Relaxed structures from a DFT study of one Cu atom on free-standing monolayer 1T-HfSe2 with two Se vacancies, one in each face and as close as they can be

They can include metastable forms and reference structures, such as a clean host or a free molecule. Learned potentials proposed many of the starting structures, and made any amorphous part.

A slab (CuHf16Se30, net moment 1 μB), relaxed in r2SCAN+rVV10:
47
Lattice="15.019 0 0 -7.5095 13.0068 0 0 0 17" pbc="T T F"
Se 12.19 2.742 6.846
Se 10.303 5.949 6.838
Se -0.923 5.982 6.841
Se 2.884 5.974 6.834
Se -2.791 9.218 6.841
Se 8.469 9.188 6.846
Se -0.894 12.519 6.834
Se 0.936 2.712 6.853
Se 4.757 2.747 6.862
Se 8.477 2.719 6.947
Se 6.592 5.983 6.947
Se 0.983 9.24 6.859
Se -4.692 12.463 6.851
Se 4.734 9.303 6.987
Se 2.914 12.456 6.987
Hf 2.891 1.67 8.329
Hf -0.988 1.991 8.445
Hf 0.99 4.949 8.381
Hf -2.841 4.98 8.413
Hf -4.618 8.058 8.412
Hf -0.925 8.138 8.367
Hf 2.794 8.067 8.43
Hf -6.28 11.158 8.443
Hf -2.729 11.391 8.38
Hf 0.873 11.394 8.43
Hf 6.599 1.645 8.512
Hf 10.318 1.658 8.498
Hf 4.723 4.893 8.512
Hf 8.47 4.891 8.535
Hf 6.594 8.109 8.498
Hf 4.428 11.228 8.704
Cu 0.814 0.471 9.785
Se 12.436 0.538 9.889
Se 6.684 10.503 9.888
Se 4.635 0.54 9.972
Se 2.785 3.745 9.972
Se 10.375 3.819 10.036
Se -0.892 3.902 10.046
Se 0.935 7.047 9.98
Se -2.765 7.076 10.027
Se 8.494 7.077 10.036
Se -4.577 10.285 10.045
Se -0.94 10.295 9.98
Se 8.481 0.542 10.061
Se 6.583 3.802 10.078
Se 4.709 7.075 10.061
Se 2.692 10.226 10.166

A slab (CuHf16Se30, net moment 1 μB), relaxed in r2SCAN+rVV10:
47
Lattice="15.019 0 0 -7.5095 13.0068 0 0 0 17" pbc="T T F"
Se 4.791 2.769 6.798
Se -0.963 5.954 6.85
Se -2.836 9.199 6.848
Se 0.898 2.642 6.894
Se 8.449 2.71 6.933
Se 12.118 2.726 6.86
Se 10.274 5.933 6.855
Se 2.837 5.975 6.852
Se 6.569 5.965 6.933
Se 8.419 9.134 6.857
Se 0.945 9.219 6.874
Se -4.773 12.468 6.892
Se -0.918 12.479 6.851
Se 4.703 9.307 7.02
Se 2.9 12.43 7.021
Hf 3.011 1.742 8.226
Hf -1.049 1.962 8.421
Hf 0.949 4.938 8.392
Hf 12.14 4.97 8.444
Hf 10.372 8.032 8.443
Hf -0.95 8.125 8.383
Hf 2.774 8.08 8.442
Hf -6.337 11.121 8.417
Hf -2.761 11.363 8.391
Hf 0.873 11.373 8.443
Hf 6.627 1.627 8.503
Hf 10.288 1.656 8.511
Hf 4.721 4.929 8.504
Hf 8.451 4.882 8.541
Hf 6.576 8.086 8.509
Hf 4.42 11.226 8.766
Cu 6.886 12.647 9.474
Se 4.608 0.559 9.933
Se 2.787 3.715 9.934
Se 12.267 0.588 10.046
Se 0.917 7.029 9.995
Se -2.775 7.072 10.039
Se -0.967 10.29 9.995
Se 6.642 10.333 10.044
Se 8.428 0.539 10.072
Se 6.567 3.793 10.064
Se 10.351 3.814 10.062
Se -0.917 3.867 10.054
Se 4.679 7.034 10.072
Se 8.477 7.062 10.061
Se -4.622 10.283 10.052
Se 2.66 10.21 10.202

A slab (CuHf16Se30, net moment 1 μB), relaxed in r2SCAN+rVV10:
47
Lattice="15.019 0 0 -7.5095 13.0068 0 0 0 17" pbc="T T F"
Se 4.839 2.795 6.834
Se 2.821 5.948 6.939
Se 0.948 9.22 6.923
Se -0.95 12.48 6.938
Se 8.47 2.727 7.02
Se 12.107 2.74 6.955
Se -0.963 5.947 6.966
Se 10.296 5.947 6.972
Se 6.594 5.974 7.02
Se 8.422 9.119 6.956
Se -2.844 9.203 6.965
Se 4.747 9.276 7.027
Se 2.896 12.482 7.027
Se 0.848 2.522 7.111
Se -4.906 12.483 7.112
Cu 6.725 12.559 7.223
Hf 3.101 1.792 8.295
Hf 0.937 4.915 8.505
Hf -0.939 8.132 8.467
Hf 2.809 8.129 8.488
Hf -2.788 11.365 8.502
Hf 0.933 11.378 8.487
Hf 6.657 1.628 8.57
Hf 10.26 1.632 8.618
Hf 13.812 1.871 8.557
Hf 8.455 4.884 8.633
Hf 4.736 4.954 8.571
Hf 12.147 4.965 8.588
Hf 10.372 8.042 8.588
Hf 6.542 8.072 8.62
Hf 8.52 11.029 8.558
Hf 4.643 11.352 8.668
Se 4.617 0.566 10.013
Se 2.797 3.718 10.014
Se 12.226 0.56 10.144
Se 6.547 3.781 10.143
Se 0.94 7.04 10.055
Se -0.945 10.304 10.053
Se 2.776 10.276 10.137
Se 6.595 10.308 10.149
Se 8.426 0.503 10.165
Se -0.939 3.838 10.158
Se 10.322 3.803 10.159
Se 4.647 7.048 10.166
Se 8.454 7.04 10.16
Se -2.773 7.073 10.162
Se -4.659 10.28 10.157
